Relaxed surfaces of GdMnGe (P4/nmm)

Miller indices refer to the conventional cell with roughly a = 4.1 Å, c = 7.2 Å. A slab's termination, or an adsorbate's site, needn't be the most stable one. Unless it was free, the lattice is the bulk crystal's, which may come from another functional.

A (001) slab (4 Gd, 4 Ge and 4 Mn atoms, net moment 29.9 μB), relaxed in RPBE:
12
Lattice="4.1126 0 0 0 4.1126 0 0 0 27.7329" pbc="T T F"
Gd 1.028 1.028 7.825
Ge 3.084 3.084 8.573
Mn 3.084 1.028 10.177
Mn 1.028 3.084 10.168
Ge 1.028 1.028 11.781
Gd 3.084 3.084 12.65
Gd 1.028 1.028 15.083
Ge 3.084 3.084 15.951
Mn 3.084 1.028 17.556
Mn 1.028 3.084 17.565
Ge 1.028 1.028 19.16
Gd 3.084 3.084 19.908

A (001) slab with H added as an adsorbate (16 Gd, 16 Ge, 1 H and 16 Mn atoms, net moment 119.2 μB), relaxed in RPBE with the first 24 atoms held:
49
Lattice="8.2252 0 0 0 8.2252 0 0 0 27.7329" pbc="T T F"
Gd 1.028 1.028 6.575
Gd 5.141 1.028 6.575
Gd 1.028 5.141 6.575
Gd 5.141 5.141 6.575
Ge 3.084 3.084 7.323
Ge 7.197 3.084 7.323
Ge 3.084 7.197 7.323
Ge 7.197 7.197 7.323
Mn 3.084 1.028 8.927
Mn 7.197 1.028 8.927
Mn 1.028 3.084 8.918
Mn 5.141 3.084 8.918
Mn 3.084 5.141 8.927
Mn 7.197 5.141 8.927
Mn 1.028 7.197 8.918
Mn 5.141 7.197 8.918
Ge 1.028 1.028 10.531
Ge 5.141 1.028 10.531
Ge 1.028 5.141 10.531
Ge 5.141 5.141 10.531
Gd 3.084 3.084 11.4
Gd 7.197 3.084 11.4
Gd 3.084 7.197 11.4
Gd 7.197 7.197 11.4
Gd 1.036 1.028 13.842
Gd 5.133 1.028 13.843
Gd 1.024 5.141 13.813
Gd 5.145 5.141 13.813
Ge 3.084 3.112 14.702
Ge 7.197 3.093 14.676
Ge 3.084 7.169 14.702
Ge 7.197 7.188 14.676
Mn 3.084 1.028 16.229
Mn 7.197 1.028 16.273
Mn 1.002 3.131 16.309
Mn 5.166 3.131 16.309
Mn 3.084 5.141 16.348
Mn 7.197 5.141 16.335
Mn 1.002 7.151 16.309
Mn 5.166 7.151 16.309
Ge 1.075 1.028 17.794
Ge 5.094 1.028 17.793
Ge 0.984 5.141 17.982
Ge 5.185 5.141 17.982
Gd 3.085 3.082 18.623
Gd 3.085 7.2 18.623
Gd 7.197 2.88 18.818
Gd 7.197 7.401 18.818
H 7.196 1.028 20.115

A (001) slab with N added as an adsorbate (16 Gd, 16 Ge, 16 Mn and 1 N atoms, net moment 118.6 μB), relaxed in RPBE with the first 24 atoms held:
49
Lattice="8.2252 0 0 0 8.2252 0 0 0 27.7329" pbc="T T F"
Gd 1.028 1.028 6.575
Gd 5.141 1.028 6.575
Gd 1.028 5.141 6.575
Gd 5.141 5.141 6.575
Ge 3.084 3.084 7.323
Ge 7.197 3.084 7.323
Ge 3.084 7.197 7.323
Ge 7.197 7.197 7.323
Mn 3.084 1.028 8.927
Mn 7.197 1.028 8.927
Mn 1.028 3.084 8.918
Mn 5.141 3.084 8.918
Mn 3.084 5.141 8.927
Mn 7.197 5.141 8.927
Mn 1.028 7.197 8.918
Mn 5.141 7.197 8.918
Ge 1.028 1.028 10.531
Ge 5.141 1.028 10.531
Ge 1.028 5.141 10.531
Ge 5.141 5.141 10.531
Gd 3.084 3.084 11.4
Gd 7.197 3.084 11.4
Gd 3.084 7.197 11.4
Gd 7.197 7.197 11.4
Gd 5.141 1.028 13.809
Gd 1.028 5.141 13.785
Gd 5.141 5.141 13.836
Gd 1.028 1.028 13.883
Ge 3.1 3.11 14.699
Ge 7.181 3.109 14.699
Ge 3.1 7.172 14.699
Ge 7.181 7.172 14.699
Mn 3.274 1.028 16.216
Mn 7.008 1.028 16.215
Mn 1.028 3.277 16.242
Mn 1.028 7.004 16.242
Mn 5.141 3.099 16.411
Mn 3.106 5.141 16.394
Mn 7.176 5.141 16.394
Mn 5.141 7.183 16.411
Ge 1.029 1.028 17.281
Ge 5.141 1.028 17.996
Ge 1.028 5.141 18.012
Ge 5.141 5.141 18.071
Gd 2.832 2.831 18.752
Gd 7.45 2.831 18.751
Gd 2.832 7.45 18.752
Gd 7.45 7.45 18.751
N 1.028 1.028 19.29

A (001) slab (16 Gd, 16 Ge and 16 Mn atoms, net moment 119.5 μB), relaxed in RPBE with the first 24 atoms held:
48
Lattice="8.2252 0 0 0 8.2252 0 0 0 27.7329" pbc="T T F"
Gd 1.028 1.028 6.575
Gd 5.141 1.028 6.575
Gd 1.028 5.141 6.575
Gd 5.141 5.141 6.575
Ge 3.084 3.084 7.323
Ge 7.197 3.084 7.323
Ge 3.084 7.197 7.323
Ge 7.197 7.197 7.323
Mn 3.084 1.028 8.927
Mn 7.197 1.028 8.927
Mn 1.028 3.084 8.918
Mn 5.141 3.084 8.918
Mn 3.084 5.141 8.927
Mn 7.197 5.141 8.927
Mn 1.028 7.197 8.918
Mn 5.141 7.197 8.918
Ge 1.028 1.028 10.531
Ge 5.141 1.028 10.531
Ge 1.028 5.141 10.531
Ge 5.141 5.141 10.531
Gd 3.084 3.084 11.4
Gd 7.197 3.084 11.4
Gd 3.084 7.197 11.4
Gd 7.197 7.197 11.4
Gd 1.028 1.028 13.841
Gd 5.141 1.028 13.839
Gd 1.028 5.141 13.848
Gd 5.141 5.141 13.842
Ge 3.087 3.083 14.703
Ge 7.195 3.083 14.702
Ge 3.087 7.199 14.703
Ge 7.195 7.199 14.702
Mn 3.081 1.028 16.313
Mn 7.201 1.028 16.313
Mn 1.028 3.081 16.317
Mn 5.141 3.084 16.32
Mn 3.085 5.141 16.31
Mn 7.197 5.141 16.31
Mn 1.028 7.201 16.317
Mn 5.141 7.198 16.32
Ge 1.029 1.028 17.922
Ge 5.141 1.028 17.915
Ge 1.028 5.141 17.909
Ge 5.141 5.141 17.912
Gd 3.085 3.086 18.667
Gd 7.197 3.086 18.666
Gd 3.085 7.196 18.667
Gd 7.197 7.196 18.666
